Relaxed structures from a DFT study of a free-standing 1.07 nm thick (111) film of NiAl (Pm-3m); 13 atomic layers, both faces Al-terminated, with 7.1 N atoms/nm² adsorbed in an ordered layer on the top face

They can include metastable forms, forms that only their symmetry keeps from distorting, and reference structures, such as a clean host or a free molecule. Many lattices were held, and may come from another functional.

A film (7 Al, 1 N and 6 Ni atoms), relaxed in PBEsol:
14
Lattice="4.0469 0 0 2.0234 3.5047 0 0 0 24.9" pbc="T T F"
Al 4.024 0.036 7.552
Ni 2 1.209 8.404
Al 4.021 2.37 9.085
Ni 4.017 0.027 9.993
Al 1.99 1.205 10.831
Ni 4.01 2.37 11.605
Al 4.009 0.058 12.459
Ni 1.983 1.252 13.358
Al 4.006 2.41 14.06
Ni 4.005 0.096 14.948
Al 1.979 1.199 15.907
Ni 4.003 2.3 16.397
Al 4.001 0.156 17.474
N 1.978 0.202 17.667

A film (7 Al, 1 N and 6 Ni atoms), relaxed in r2SCAN:
14
Lattice="4.0469 0 0 2.0234 3.5047 0 0 0 24.9" pbc="T T F"
Al 3.963 0.047 7.581
Ni 1.941 1.215 8.426
Al 3.957 2.387 9.105
Ni 3.948 0.056 10.016
Al 1.927 1.222 10.855
Ni 3.944 2.394 11.629
Al 3.964 0.046 12.486
Ni 1.962 1.202 13.387
Al 3.976 2.376 14.086
Ni 3.999 0.026 14.968
Al 1.921 1.226 15.946
Ni 3.884 2.429 16.418
Al 2.035 3.497 17.488
N 1.059 1.723 17.694
